Relaxed surfaces of AgBiS2 (R-3m)

Miller indices refer to the conventional cell with roughly a = 4.0 Å, c = 18.9 Å. A slab's termination, or an adsorbate's site, needn't be the most stable one. Unless it was free, the lattice is the bulk crystal's, which may come from another functional.

A (10-14) slab (3 Ag, 3 Bi and 6 S atoms), relaxed in r2SCAN+rVV10:
12
Lattice="4.0116 0 0 0 7.7989 0 0 0 20.1214" pbc="T T F"
Bi 2.006 1.871 7.23
S 0 4.034 7.271
Ag 2.006 5.812 7.442
S 0 7.756 7.439
S 2.006 1.921 9.828
Ag 0 0 10.061
Bi 0 3.899 10.061
S 2.006 5.878 10.293
S 0 0.043 12.683
Ag 2.006 1.987 12.679
S 0 3.765 12.85
Bi 2.006 5.928 12.891

A (10-14) slab with O added as an adsorbate (6 Ag, 6 Bi, 1 O and 12 S atoms), relaxed in r2SCAN+rVV10 with the first 16 atoms held:
25
Lattice="-8.0232 0 0 -4.0116 -7.7989 0 0 0 20.1214" pbc="T T F"
Bi -10.029 -5.928 5.98
Bi -6.017 -5.928 5.98
S -8.023 -3.765 6.021
S -4.012 -3.765 6.021
Ag -6.017 -1.987 6.192
Ag -2.006 -1.987 6.192
S -8.023 -0.043 6.189
S -4.012 -0.043 6.189
S -10.029 -5.878 8.578
S -6.017 -5.878 8.578
Bi -8.023 -3.899 8.811
Bi -4.012 -3.899 8.811
Ag -4.012 0 8.811
Ag 0 0 8.811
S -6.017 -1.921 9.043
S -2.006 -1.921 9.043
S -3.995 -7.653 11.367
S -8.016 -7.51 11.389
Ag -9.824 -5.732 11.488
Ag -6.219 -5.719 11.492
S -4.005 -4.593 11.59
S -8.031 -3.725 11.693
Bi -6.085 -1.673 11.664
Bi -1.961 -1.67 11.665
O -3.988 -2.958 11.816

A (10-14) slab with O added as an adsorbate (6 Ag, 6 Bi, 1 O and 12 S atoms), relaxed in r2SCAN+rVV10 with the first 16 atoms held:
25
Lattice="-8.0232 0 0 -4.0116 -7.7989 0 0 0 20.1214" pbc="T T F"
Bi -10.029 -5.928 5.98
Bi -6.017 -5.928 5.98
S -8.023 -3.765 6.021
S -4.012 -3.765 6.021
Ag -6.017 -1.987 6.192
Ag -2.006 -1.987 6.192
S -8.023 -0.043 6.189
S -4.012 -0.043 6.189
S -10.029 -5.878 8.578
S -6.017 -5.878 8.578
Bi -8.023 -3.899 8.811
Bi -4.012 -3.899 8.811
Ag -4.012 0 8.811
Ag 0 0 8.811
S -6.017 -1.921 9.043
S -2.006 -1.921 9.043
S -12.002 -7.758 11.398
S -7.922 -7.709 11.408
Ag -6.032 -6.089 11.527
Ag -9.678 -6.027 11.537
S -4.479 -4.138 11.574
S -7.825 -3.823 11.675
Bi -1.755 -1.991 11.675
Bi -6 -1.746 11.692
O -2.86 -4.178 11.837

A (10-14) slab with O added as an adsorbate (6 Ag, 6 Bi, 1 O and 12 S atoms), relaxed in r2SCAN+rVV10 with the first 16 atoms held:
25
Lattice="-8.0232 0 0 -4.0116 -7.7989 0 0 0 20.1214" pbc="T T F"
Bi -10.029 -5.928 5.98
Bi -6.017 -5.928 5.98
S -8.023 -3.765 6.021
S -4.012 -3.765 6.021
Ag -6.017 -1.987 6.192
Ag -2.006 -1.987 6.192
S -8.023 -0.043 6.189
S -4.012 -0.043 6.189
S -10.029 -5.878 8.578
S -6.017 -5.878 8.578
Bi -8.023 -3.899 8.811
Bi -4.012 -3.899 8.811
Ag -4.012 0 8.811
Ag 0 0 8.811
S -6.017 -1.921 9.043
S -2.006 -1.921 9.043
S -4.442 -7.516 11.211
Ag -6.047 -5.643 11.533
S -3.897 -0.101 11.488
Ag -9.812 -5.708 11.585
S -7.989 -4.101 11.599
S -3.996 -3.913 11.645
Bi -5.811 -1.852 11.668
Bi -1.993 -1.943 11.695
O -11.046 -7.537 12.006

A (10-14) slab (6 Ag, 6 Bi and 12 S atoms), relaxed in r2SCAN+rVV10 with the first 16 atoms held:
24
Lattice="-8.0232 0 0 -4.0116 -7.7989 0 0 0 20.1214" pbc="T T F"
Bi -10.029 -5.928 5.98
Bi -6.017 -5.928 5.98
S -8.023 -3.765 6.021
S -4.012 -3.765 6.021
Ag -6.017 -1.987 6.192
Ag -2.006 -1.987 6.192
S -8.023 -0.043 6.189
S -4.012 -0.043 6.189
S -10.029 -5.878 8.578
S -6.017 -5.878 8.578
Bi -8.023 -3.899 8.811
Bi -4.012 -3.899 8.811
Ag -4.012 0 8.811
Ag 0 0 8.811
S -6.017 -1.921 9.043
S -2.006 -1.921 9.043
S -8.014 -7.501 11.382
Ag -10.009 -5.82 11.423
Ag -6.053 -5.805 11.428
S -8.013 -0.064 11.479
S -4.016 -4.246 11.558
Bi -6.057 -1.862 11.641
Bi -1.967 -1.846 11.64
S -8.023 -3.806 11.674

A (10-14) slab with S added as an adsorbate (6 Ag, 6 Bi and 13 S atoms), relaxed in r2SCAN+rVV10 with the first 16 atoms held:
25
Lattice="-8.0232 0 0 -4.0116 -7.7989 0 0 0 20.1214" pbc="T T F"
Bi -10.029 -5.928 5.98
Bi -6.017 -5.928 5.98
S -8.023 -3.765 6.021
S -4.012 -3.765 6.021
Ag -6.017 -1.987 6.192
Ag -2.006 -1.987 6.192
S -8.023 -0.043 6.189
S -4.012 -0.043 6.189
S -10.029 -5.878 8.578
S -6.017 -5.878 8.578
Bi -8.023 -3.899 8.811
Bi -4.012 -3.899 8.811
Ag -4.012 0 8.811
Ag 0 0 8.811
S -6.017 -1.921 9.043
S -2.006 -1.921 9.043
S -11.549 -7.454 11.288
Ag -9.886 -5.638 11.475
S -4.038 -0.117 11.454
S -8.001 -4.08 11.597
S -3.986 -3.862 11.68
Bi -5.944 -1.902 11.69
Bi -2.15 -1.901 11.697
Ag -6.245 -5.666 12.059
S -4.783 -7.376 12.948

A (10-14) slab with S added as an adsorbate (6 Ag, 6 Bi and 13 S atoms), relaxed in r2SCAN+rVV10 with the first 16 atoms held:
25
Lattice="-8.0232 0 0 -4.0116 -7.7989 0 0 0 20.1214" pbc="T T F"
Bi -10.029 -5.928 5.98
Bi -6.017 -5.928 5.98
S -8.023 -3.765 6.021
S -4.012 -3.765 6.021
Ag -6.017 -1.987 6.192
Ag -2.006 -1.987 6.192
S -8.023 -0.043 6.189
S -4.012 -0.043 6.189
S -10.029 -5.878 8.578
S -6.017 -5.878 8.578
Bi -8.023 -3.899 8.811
Bi -4.012 -3.899 8.811
Ag -4.012 0 8.811
Ag 0 0 8.811
S -6.017 -1.921 9.043
S -2.006 -1.921 9.043
S -3.878 -7.11 11.334
S -7.908 -7.786 11.467
Ag -9.893 -5.697 11.514
Ag -6.077 -5.737 11.463
S -8.03 -4.103 11.599
Bi -2.111 -2.006 11.741
Bi -5.928 -1.753 11.685
S -4.238 -3.772 11.794
S -0.253 -0.357 13.111

A (10-14) slab with S added as an adsorbate (6 Ag, 6 Bi and 13 S atoms), relaxed in r2SCAN+rVV10 with the first 16 atoms held:
25
Lattice="-8.0232 0 0 -4.0116 -7.7989 0 0 0 20.1214" pbc="T T F"
Bi -10.029 -5.928 5.98
Bi -6.017 -5.928 5.98
S -8.023 -3.765 6.021
S -4.012 -3.765 6.021
Ag -6.017 -1.987 6.192
Ag -2.006 -1.987 6.192
S -8.023 -0.043 6.189
S -4.012 -0.043 6.189
S -10.029 -5.878 8.578
S -6.017 -5.878 8.578
Bi -8.023 -3.899 8.811
Bi -4.012 -3.899 8.811
Ag -4.012 0 8.811
Ag 0 0 8.811
S -6.017 -1.921 9.043
S -2.006 -1.921 9.043
S -4.027 -7.104 11.384
S -8.045 -7.769 11.474
Ag -9.957 -5.69 11.481
Ag -6.1 -5.698 11.49
S -8.015 -4.105 11.6
Bi -5.929 -1.881 11.724
Bi -2.101 -1.844 11.712
S -3.977 -3.747 11.838
S -7.977 -0.375 13.195

A (10-14) slab with S added as an adsorbate (6 Ag, 6 Bi and 13 S atoms), relaxed in r2SCAN+rVV10 with the first 16 atoms held:
25
Lattice="-8.0232 0 0 -4.0116 -7.7989 0 0 0 20.1214" pbc="T T F"
Bi -10.029 -5.928 5.98
Bi -6.017 -5.928 5.98
S -8.023 -3.765 6.021
S -4.012 -3.765 6.021
Ag -6.017 -1.987 6.192
Ag -2.006 -1.987 6.192
S -8.023 -0.043 6.189
S -4.012 -0.043 6.189
S -10.029 -5.878 8.578
S -6.017 -5.878 8.578
Bi -8.023 -3.899 8.811
Bi -4.012 -3.899 8.811
Ag -4.012 0 8.811
Ag 0 0 8.811
S -6.017 -1.921 9.043
S -2.006 -1.921 9.043
S -8.02 -0.125 11.262
S -4.001 -0.032 11.472
S -8.016 -4.187 11.634
S -4.017 -3.867 11.564
Bi -5.913 -1.91 11.694
Bi -2.104 -1.913 11.691
Ag -9.985 -5.618 12.184
Ag -6.058 -5.642 12.172
S -4.002 -6.869 13.068

A (10-14) slab with S added as an adsorbate (6 Ag, 6 Bi and 13 S atoms), relaxed in r2SCAN+rVV10 with the first 16 atoms held:
25
Lattice="-8.0232 0 0 -4.0116 -7.7989 0 0 0 20.1214" pbc="T T F"
Bi -10.029 -5.928 5.98
Bi -6.017 -5.928 5.98
S -8.023 -3.765 6.021
S -4.012 -3.765 6.021
Ag -6.017 -1.987 6.192
Ag -2.006 -1.987 6.192
S -8.023 -0.043 6.189
S -4.012 -0.043 6.189
S -10.029 -5.878 8.578
S -6.017 -5.878 8.578
Bi -8.023 -3.899 8.811
Bi -4.012 -3.899 8.811
Ag -4.012 0 8.811
Ag 0 0 8.811
S -6.017 -1.921 9.043
S -2.006 -1.921 9.043
S -4.007 -7.636 11.381
Ag -10.17 -5.921 11.568
Ag -5.883 -5.921 11.55
S -3.979 -0.067 11.567
S -8.03 -4.578 11.708
S -4.026 -3.906 11.667
Bi -2.057 -1.879 11.71
Bi -5.964 -1.85 11.718
S -7.986 -3.273 13.336

A (10-14) slab (6 Ag, 6 Bi and 12 S atoms), relaxed in HSE06+D4 with the first 16 atoms held:
24
Lattice="-8.0232 0 0 -4.0116 -7.7989 0 0 0 20.1214" pbc="T T F"
Bi -10.029 -5.928 5.98
Bi -6.017 -5.928 5.98
S -8.023 -3.765 6.021
S -4.012 -3.765 6.021
Ag -6.017 -1.987 6.192
Ag -2.006 -1.987 6.192
S -8.023 -0.043 6.189
S -4.012 -0.043 6.189
S -10.029 -5.878 8.578
S -6.017 -5.878 8.578
Bi -8.023 -3.899 8.811
Bi -4.012 -3.899 8.811
Ag -4.012 0 8.811
Ag 0 0 8.811
S -6.017 -1.921 9.043
S -2.006 -1.921 9.043
Ag -10.029 -5.773 11.433
Ag -6.017 -5.773 11.433
S -8.023 -0.004 11.424
S -4.012 -0.004 11.424
S -8.023 -4.035 11.557
S -4.012 -4.035 11.557
Bi -6.017 -1.863 11.605
Bi -2.006 -1.863 11.605

A (10-14) slab with O added as an adsorbate (6 Ag, 6 Bi, 1 O and 12 S atoms), relaxed in HSE06+D4 with the first 16 atoms held:
25
Lattice="-8.0232 0 0 -4.0116 -7.7989 0 0 0 20.1214" pbc="T T F"
Bi -10.029 -5.928 5.98
Bi -6.017 -5.928 5.98
S -8.023 -3.765 6.021
S -4.012 -3.765 6.021
Ag -6.017 -1.987 6.192
Ag -2.006 -1.987 6.192
S -8.023 -0.043 6.189
S -4.012 -0.043 6.189
S -10.029 -5.878 8.578
S -6.017 -5.878 8.578
Bi -8.023 -3.899 8.811
Bi -4.012 -3.899 8.811
Ag -4.012 0 8.811
Ag 0 0 8.811
S -6.017 -1.921 9.043
S -2.006 -1.921 9.043
S -4.006 -7.688 11.362
S -8.014 -7.547 11.383
Ag -9.802 -5.735 11.511
Ag -6.239 -5.721 11.511
S -4.005 -4.62 11.531
S -8.021 -3.712 11.648
Bi -6.081 -1.683 11.627
Bi -1.968 -1.673 11.627
O -4.006 -2.996 11.76

A (10-14) slab with O added as an adsorbate (6 Ag, 6 Bi, 1 O and 12 S atoms), relaxed in HSE06+D4 with the first 16 atoms held:
25
Lattice="-8.0232 0 0 -4.0116 -7.7989 0 0 0 20.1214" pbc="T T F"
Bi -10.029 -5.928 5.98
Bi -6.017 -5.928 5.98
S -8.023 -3.765 6.021
S -4.012 -3.765 6.021
Ag -6.017 -1.987 6.192
Ag -2.006 -1.987 6.192
S -8.023 -0.043 6.189
S -4.012 -0.043 6.189
S -10.029 -5.878 8.578
S -6.017 -5.878 8.578
Bi -8.023 -3.899 8.811
Bi -4.012 -3.899 8.811
Ag -4.012 0 8.811
Ag 0 0 8.811
S -6.017 -1.921 9.043
S -2.006 -1.921 9.043
S -4.454 -7.527 11.209
S -3.896 -0.127 11.471
Ag -9.838 -5.693 11.608
Ag -6.029 -5.617 11.561
S -7.991 -4.094 11.56
S -3.989 -3.902 11.599
Bi -1.989 -1.932 11.649
Bi -5.806 -1.847 11.635
O -11.059 -7.578 11.986

A (10-14) slab with S added as an adsorbate (6 Ag, 6 Bi and 13 S atoms), relaxed in HSE06+D4 with the first 16 atoms held:
25
Lattice="-8.0232 0 0 -4.0116 -7.7989 0 0 0 20.1214" pbc="T T F"
Bi -10.029 -5.928 5.98
Bi -6.017 -5.928 5.98
S -8.023 -3.765 6.021
S -4.012 -3.765 6.021
Ag -6.017 -1.987 6.192
Ag -2.006 -1.987 6.192
S -8.023 -0.043 6.189
S -4.012 -0.043 6.189
S -10.029 -5.878 8.578
S -6.017 -5.878 8.578
Bi -8.023 -3.899 8.811
Bi -4.012 -3.899 8.811
Ag -4.012 0 8.811
Ag 0 0 8.811
S -6.017 -1.921 9.043
S -2.006 -1.921 9.043
S -11.493 -7.451 11.265
Ag -9.895 -5.595 11.502
S -4.042 -0.158 11.451
S -8 -4.068 11.557
S -4.013 -3.869 11.626
Bi -5.949 -1.902 11.648
Bi -2.175 -1.921 11.655
Ag -6.231 -5.652 11.994
S -4.802 -7.42 12.845
